Relaxed point defects in Ti2TaN3 (P63/mmc)

Each is one defect in a periodic cell, named by the atoms that it adds and removes. Nearby atoms may have rearranged, and its site needn't be the most stable one. Unless it was free, the lattice is the bulk crystal's, which may come from another functional.

One interstitial H atom (HN48Ta16Ti32), relaxed in r2SCAN with the lattice free:
97
Lattice="2.9805 5.1624 0 2.9805 -5.1624 0 0 0 -30.9103" pbc="T T T"
Ti 2.982 -3.44 -29.688
Ti 1.494 -0.863 -29.688
Ti 4.47 -0.863 -29.688
Ti 2.982 1.72 -29.687
N 2.982 -1.722 -28.481
N 1.491 0.859 -28.475
N 4.474 0.859 -28.475
N 2.982 3.442 -28.475
Ti 1.499 -2.578 -27.325
Ti 4.465 -2.578 -27.325
Ti 0.002 -0.001 -27.316
Ti 2.982 -0.009 -27.325
N 2.982 -3.438 -25.976
N 1.496 -0.864 -25.976
N 4.469 -0.864 -25.976
N 2.982 1.72 -25.975
Ta 2.982 -1.722 -24.629
Ta 1.535 0.884 -24.635
Ta 4.43 0.884 -24.635
Ta 2.982 3.391 -24.635
H 0.002 -0.001 -24.436
N 2.982 -3.409 -23.174
N 1.521 -0.878 -23.174
N 4.443 -0.878 -23.174
N 2.982 1.72 -23.197
Ta 2.982 -1.722 -21.743
Ta 1.491 0.859 -21.75
Ta 4.474 0.859 -21.75
Ta 2.982 3.442 -21.75
N 2.982 -3.446 -20.407
N 1.489 -0.86 -20.407
N 4.476 -0.86 -20.407
N 2.982 1.72 -20.409
Ti 0.002 -0.001 -19.092
Ti 2.982 0.001 -19.094
Ti 1.494 2.579 -19.094
Ti 4.471 2.579 -19.094
N 2.982 -1.722 -17.933
N 1.492 0.86 -17.931
N 4.472 0.86 -17.931
N 2.982 3.44 -17.931
Ti 2.982 -3.443 -16.71
Ti 1.492 -0.861 -16.71
Ti 4.473 -0.861 -16.71
Ti 2.982 1.72 -16.711
N 1.492 -2.582 -15.464
N 0.002 -0.001 -15.463
N 2.982 -0.001 -15.464
N 1.492 2.58 -15.464
Ti 2.982 -1.722 -14.219
Ti 1.492 0.859 -14.219
Ti 4.472 0.859 -14.219
Ti 2.982 3.44 -14.219
N 2.982 -3.442 -12.994
N 1.492 -0.861 -12.994
N 4.472 -0.861 -12.994
N 2.982 1.72 -12.994
Ti 1.492 -2.582 -11.829
Ti 0.002 -0.001 -11.828
Ti 2.982 -0.001 -11.829
Ti 1.492 2.58 -11.829
N 2.982 -1.722 -10.527
N 1.492 0.859 -10.527
N 4.473 0.859 -10.527
N 2.982 3.441 -10.527
Ta 2.982 -3.442 -9.183
Ta 1.492 -0.861 -9.183
Ta 4.472 -0.861 -9.183
Ta 2.982 1.72 -9.183
N 2.982 -1.722 -7.748
N 1.492 0.859 -7.748
N 4.472 0.859 -7.748
N 2.982 3.441 -7.748
Ta 2.982 -3.443 -6.312
Ta 1.492 -0.861 -6.312
Ta 4.473 -0.861 -6.312
Ta 2.982 1.72 -6.312
N 2.982 -1.722 -4.969
N 1.492 0.859 -4.97
N 4.473 0.859 -4.97
N 2.982 3.441 -4.97
Ti 1.493 -2.581 -3.664
Ti 0.002 -0.001 -3.663
Ti 2.982 -0.002 -3.664
Ti 1.491 2.581 -3.664
N 2.982 -3.444 -2.5
N 1.491 -0.861 -2.5
N 4.473 -0.861 -2.5
N 2.982 1.72 -2.501
Ti 2.982 -1.722 -1.282
Ti 1.493 0.86 -1.279
Ti 4.472 0.86 -1.279
Ti 2.982 3.44 -1.279
N 1.491 -2.583 -0.029
N 0.002 -0.001 -0.029
N 2.982 0 -0.029
N 1.493 2.579 -0.029
